Relaxed structures: P4/mmm NbRu(101) on F-43m BAs(100)

6 cells of NbRu(101) on 8 of BAs(100), with [10-1] along [001]; the film is strained by +4.9% and +4.9% in the plane and −6.2% along its normal. The learned potential PET-MAD placed the film on the substrate, for up to three pairs of terminations. DFT then relaxed up to 6 Å on each side of the interface, with the rest of the substrate held and the rest of the film rigid, and the same atoms of each slab alone.

The strained slab of P4/mmm NbRu(101) alone (36 Nb and 36 Ru atoms), relaxed in r2SCAN+rVV10:
72
Lattice="6.7606 6.7606 0 -6.7606 6.7606 0 0 0 24" pbc="T T F"
Nb -2.612 5.11 6.572
Nb -4.808 7.309 6.571
Nb 0.698 8.394 6.641
Nb -1.524 10.618 6.641
Nb 3.009 6.167 6.748
Ru 2.551 3.4 6.835
Ru 0.24 5.712 6.835
Ru 5.788 6.617 6.816
Ru -2.192 7.727 6.807
Ru 3.456 8.952 6.817
Ru 1.317 11.236 6.825
Nb -0.309 2.848 6.907
Ru -0.559 9.36 8.615
Ru 0.874 1.376 8.688
Ru -1.783 4.034 8.69
Nb 4.838 7.998 8.691
Ru 4.164 5.113 8.814
Ru -3.777 6.142 8.765
Nb -0.881 6.651 8.785
Ru 1.954 7.323 8.814
Nb -3.27 9.038 8.785
Nb 2.388 10.13 8.76
Nb 0.21 12.309 8.759
Nb 1.258 4.418 8.857
Nb -0.174 2.985 10.673
Nb -2.39 5.167 10.921
Nb 3.25 6.409 10.903
Ru 5.972 6.853 10.949
Nb -4.754 7.531 10.921
Ru -2.028 7.892 10.906
Nb 0.805 8.709 10.916
Ru 3.693 9.132 10.949
Nb -1.21 10.724 10.916
Ru 1.617 11.538 11.049
Ru 2.763 3.744 11.055
Ru 0.584 5.922 11.055
Ru 1.042 1.949 13.072
Ru -1.211 4.202 13.072
Nb 1.606 4.766 13.072
Ru 4.423 5.329 13.072
Ru -3.465 6.456 13.072
Nb -0.648 7.019 13.072
Ru 2.169 7.583 13.072
Nb 4.986 8.146 13.072
Nb -2.901 9.273 13.072
Ru -0.084 9.836 13.072
Nb 2.733 10.4 13.072
Nb 0.479 12.653 13.072
Nb -0.034 3.127 15.245
Nb -2.288 5.38 15.245
Nb 3.346 6.507 15.245
Nb -4.542 7.634 15.245
Nb 1.092 8.761 15.245
Nb -1.161 11.014 15.245
Ru 2.799 3.701 15.254
Ru 0.545 5.955 15.254
Ru 6.179 7.082 15.254
Ru -1.708 8.208 15.254
Ru 3.926 9.335 15.254
Ru 1.672 11.589 15.254
Ru 1.12 2.032 17.202
Ru -1.133 4.286 17.202
Ru 4.501 5.412 17.202
Ru -3.387 6.539 17.202
Ru 2.247 7.666 17.202
Ru -0.006 9.92 17.202
Nb 1.654 4.811 17.345
Nb -0.6 7.064 17.345
Nb 5.034 8.191 17.345
Nb -2.854 9.318 17.345
Nb 2.78 10.445 17.345
Nb 0.527 12.698 17.345

The interface (80 As, 80 B, 36 Nb and 36 Ru atoms), relaxed in r2SCAN+rVV10:
232
Lattice="6.7606 6.7606 0 -6.7606 6.7606 0 0 0 50.4" pbc="T T F"
B 3.373 3.38 7.391
B 3.373 10.141 7.391
B -3.377 6.761 7.62
B 3.384 6.761 7.62
As 0.004 2.063 8.29
As 0.002 4.701 8.292
As 0.004 8.824 8.29
As 0.002 11.462 8.292
As -3.378 5.024 8.473
As 3.382 5.024 8.473
As -3.376 8.499 8.473
As 3.384 8.499 8.473
B -1.571 1.747 9.628
B 1.58 1.749 9.625
B -1.573 5.011 9.629
B 1.578 5.013 9.627
B -1.571 8.507 9.628
B 1.58 8.509 9.625
B -1.573 11.772 9.629
B 1.578 11.774 9.627
As -5.111 6.762 10.758
As -1.649 6.76 10.759
As 1.65 6.762 10.758
As 5.112 6.76 10.759
As -1.71 3.379 10.868
As 1.713 3.381 10.867
As -1.71 10.14 10.868
As 1.713 10.142 10.867
B 0 0 11.997
B -3.38 3.38 12.044
B 0.001 3.38 12.022
B 3.381 3.38 12.044
B -3.38 6.76 11.95
B 0 6.761 11.997
B 3.38 6.76 11.95
B 0.001 10.141 12.022
As 0 1.69 13.194
As -3.38 5.07 13.194
As 0 5.07 13.194
As 3.38 5.07 13.194
As -3.38 8.451 13.194
As 0 8.451 13.194
As 3.38 8.451 13.194
As 0 11.831 13.194
B -1.69 1.69 14.389
B 1.69 1.69 14.389
B -5.07 5.07 14.389
B -1.69 5.07 14.389
B 1.69 5.07 14.389
B 5.07 5.07 14.389
B -1.69 8.451 14.389
B 1.69 8.451 14.389
As -1.69 3.38 15.584
As 1.69 3.38 15.584
As -5.07 6.761 15.584
As -1.69 6.761 15.584
As 1.69 6.761 15.584
As 5.07 6.761 15.584
As -1.69 10.141 15.584
As 1.69 10.141 15.584
B 0 0 16.779
B -3.38 3.38 16.779
B 0 3.38 16.779
B 3.38 3.38 16.779
B -3.38 6.761 16.779
B 0 6.761 16.779
B 3.38 6.761 16.779
B 0 10.141 16.779
As 0 1.69 17.974
As -3.38 5.07 17.974
As 0 5.07 17.974
As 3.38 5.07 17.974
As -3.38 8.451 17.974
As 0 8.451 17.974
As 3.38 8.451 17.974
As 0 11.831 17.974
B -1.69 1.69 19.169
B 1.69 1.69 19.169
B -5.07 5.07 19.169
B -1.69 5.07 19.169
B 1.69 5.07 19.169
B 5.07 5.07 19.169
B -1.69 8.451 19.169
B 1.69 8.451 19.169
As -1.69 3.38 20.364
As 1.69 3.38 20.364
As -5.07 6.761 20.364
As -1.69 6.761 20.364
As 1.69 6.761 20.364
As 5.07 6.761 20.364
As -1.69 10.141 20.364
As 1.69 10.141 20.364
B 0 0 21.56
B -3.38 3.38 21.56
B 0 3.38 21.56
B 3.38 3.38 21.56
B -3.38 6.761 21.56
B 0 6.761 21.56
B 3.38 6.761 21.56
B 0 10.141 21.56
As 0 1.69 22.755
As -3.38 5.07 22.755
As 0 5.07 22.755
As 3.38 5.07 22.755
As -3.38 8.451 22.755
As 0 8.451 22.755
As 3.38 8.451 22.755
As 0 11.831 22.755
B -1.69 1.69 23.95
B 1.69 1.69 23.95
B -5.07 5.07 23.95
B -1.69 5.07 23.95
B 1.69 5.07 23.95
B 5.07 5.07 23.95
B -1.69 8.451 23.95
B 1.69 8.451 23.95
As -1.69 3.38 25.145
As 1.69 3.38 25.145
As -5.07 6.761 25.145
As -1.69 6.761 25.145
As 1.69 6.761 25.145
As 5.07 6.761 25.145
As -1.69 10.141 25.145
As 1.69 10.141 25.145
B -0.01 0.022 26.318
B 0.008 3.396 26.34
B -3.378 6.776 26.347
B 3.366 6.759 26.347
B -0.007 10.125 26.314
B 3.37 10.142 26.334
B 3.375 3.374 26.351
B 0.004 6.753 26.352
As -0.054 11.829 27.445
As 0.002 1.719 27.526
As -3.402 5.079 27.51
As 3.344 5.059 27.54
As 0.011 8.445 27.541
As 3.359 8.455 27.54
As 0.006 5.067 27.574
As -3.379 8.461 27.584
B 1.594 11.851 28.602
B -1.705 1.727 28.688
B -1.724 5.052 28.738
B 5.047 5.077 28.67
B 1.665 1.703 28.786
B 1.7 5.066 28.814
B -1.647 8.448 28.766
B 1.682 8.447 28.784
As 5.151 6.775 29.792
As -5.178 6.704 29.871
As -1.631 10.195 29.931
As 1.571 10.222 29.86
As -1.764 3.357 29.996
As -1.641 6.737 29.951
As 1.622 3.368 30.051
As 1.703 6.758 30.059
B -3.527 4.26 30.89
B -3.513 6.1 30.909
B 3.558 7.168 31.024
B -3.261 9.884 31.04
Ru -0.411 3.442 32.043
Nb -0.05 5.928 32.062
Nb 1.029 11.058 32.233
Nb 5.532 6.765 32.339
Nb -2.415 7.801 32.268
Nb 3.534 9.078 32.306
Ru -5.315 6.858 32.404
Ru -1.68 10.705 32.486
Ru 2.637 6.125 32.57
Ru 0.554 8.507 32.564
Nb 2.121 3.067 32.694
Ru -2.893 5.13 32.7
Nb 0.371 1.6 34.406
Nb -1.64 3.678 34.391
Nb 3.753 4.926 34.449
Ru 0.893 4.622 34.498
Ru -1.263 6.621 34.545
Nb 1.519 7.302 34.481
Nb -0.571 9.469 34.484
Ru 2.277 10.28 34.525
Ru -0.18 12.248 34.536
Nb -4.154 6.303 34.582
Ru 4.292 7.679 34.568
Ru -3.147 8.916 34.598
Nb 1.943 3.049 36.345
Nb -0.23 5.339 36.599
Nb 5.354 6.49 36.612
Nb 3.083 8.873 36.603
Nb 0.966 11.015 36.624
Ru -2.933 4.943 36.657
Ru 2.55 5.979 36.687
Nb -2.51 7.688 36.678
Ru -1.864 10.517 36.712
Ru -0.966 2.392 36.773
Ru -5.567 6.996 36.767
Ru 0.186 8.072 36.76
Nb 0.283 1.432 38.784
Nb -1.971 3.686 38.784
Ru 0.846 4.249 38.784
Nb 3.663 4.812 38.784
Nb -4.224 5.939 38.784
Ru -1.408 6.503 38.784
Nb 1.409 7.066 38.784
Ru 4.226 7.63 38.784
Ru -3.661 8.756 38.784
Nb -0.844 9.32 38.784
Ru 1.973 9.883 38.784
Ru -0.281 12.136 38.784
Ru -0.778 2.621 40.966
Nb 2.023 3.173 40.957
Ru -3.031 4.875 40.966
Nb -0.231 5.427 40.957
Ru 2.603 6.001 40.966
Nb 5.403 6.554 40.957
Ru -5.285 7.128 40.966
Nb -2.484 7.68 40.957
Ru 0.349 8.255 40.966
Nb 3.149 8.807 40.957
Ru -1.904 10.508 40.966
Nb 0.896 11.061 40.957
Ru 0.924 4.332 42.914
Ru -1.33 6.586 42.914
Ru 4.304 7.713 42.914
Ru -3.583 8.839 42.914
Ru 2.051 9.966 42.914
Ru -0.203 12.22 42.914
Nb 0.33 1.477 43.057
Nb -1.923 3.731 43.057
Nb 3.711 4.858 43.057
Nb -4.177 5.984 43.057
Nb 1.457 7.111 43.057
Nb -0.796 9.365 43.057
